Relaxed structures: Al0.8125Ga0.1875As/GaAs0.625Sb0.375 on GaAs(001)

Each layer is strained to the substrate's lattice, and an alloy is one quasirandom cell.

A superlattice of the two layers (Al19As41Ga29Sb7), relaxed in r2SCAN:
96
Lattice="7.9917 0 0 0 7.9917 0 0 0 34.9499" pbc="T T T"
Al 0 0.001 0.628
Al 0.001 3.995 0.64
Al 3.996 0.089 0.715
Ga 3.997 3.928 0.706
As 1.977 0.014 2.098
As 6.015 0.017 2.098
As 1.978 3.981 2.103
As 6.014 3.978 2.102
Al 1.978 1.998 3.542
Al 6.013 1.998 3.546
Al 1.997 5.992 3.51
Ga 5.993 5.992 3.517
As 3.995 1.992 4.946
As 0.004 5.994 4.949
As 3.991 5.999 4.944
As 0 1.997 4.984
Al 3.998 0 6.382
Ga 3.997 3.996 6.374
Al 7.99 4.003 6.386
Al 7.991 7.984 6.39
As 1.997 3.997 7.811
As 5.994 3.997 7.812
As 2.002 7.987 7.811
As 5.991 7.988 7.812
Al 2 1.997 9.237
Al 5.992 1.997 9.237
Al 2.001 5.992 9.239
Al 5.991 5.992 9.239
As 3.996 1.99 10.665
As 7.991 1.995 10.664
As 0 5.993 10.664
As 3.996 5.998 10.662
Al 0.001 3.996 12.087
Ga 3.997 3.998 12.087
Al 0 7.989 12.097
Al 3.995 7.986 12.098
As 1.998 3.996 13.515
As 5.994 3.994 13.514
As 2 7.987 13.524
As 5.991 7.99 13.523
Al 2.01 2.001 14.939
Al 5.98 2.001 14.942
Al 2 5.987 14.948
Ga 5.993 5.986 14.954
As 0 2.007 16.335
As 3.995 2.006 16.38
As 0.003 5.981 16.377
As 3.993 5.983 16.381
Ga 7.99 0.019 17.76
Ga 3.998 3.996 17.829
Ga 7.99 3.971 17.798
Ga 3.997 7.989 17.793
As 1.982 0.012 19.192
As 6.009 0.013 19.194
As 1.983 3.979 19.246
As 6.009 3.978 19.248
Ga 1.926 6.017 20.612
Ga 6.066 6.017 20.612
Ga 1.994 1.968 20.675
Ga 5.997 1.968 20.677
As 3.996 1.936 22.111
As 0 1.961 22.106
As 0 6.042 22.102
Sb 3.996 6.024 22.167
Ga 0 4.002 23.442
Ga 0 0.01 23.623
Ga 3.996 3.86 23.565
Ga 3.996 0.105 23.745
As 1.962 0.052 25.13
As 6.03 0.052 25.13
Sb 1.959 3.967 25.123
Sb 6.033 3.967 25.123
Ga 2.001 6.1 26.59
Ga 5.991 6.1 26.59
Ga 1.891 1.916 26.713
Ga 6.101 1.916 26.713
As 0 1.95 28.239
Sb 3.996 1.961 28.238
Sb 0 6.022 28.219
Sb 3.996 6.034 28.235
Ga 0 3.888 29.72
Ga 0 0.088 29.797
Ga 3.996 3.993 29.836
Ga 3.996 0.003 29.916
As 1.958 3.958 31.213
As 6.033 3.958 31.212
As 1.959 0.034 31.268
As 6.033 0.033 31.267
Ga 1.886 5.978 32.606
Ga 6.106 5.978 32.606
Ga 1.992 2.009 32.726
Ga 5.999 2.009 32.724
Sb 3.996 5.994 34.104
As 3.997 2.004 34.158
As 7.99 2.006 34.163
As 0 5.986 34.151
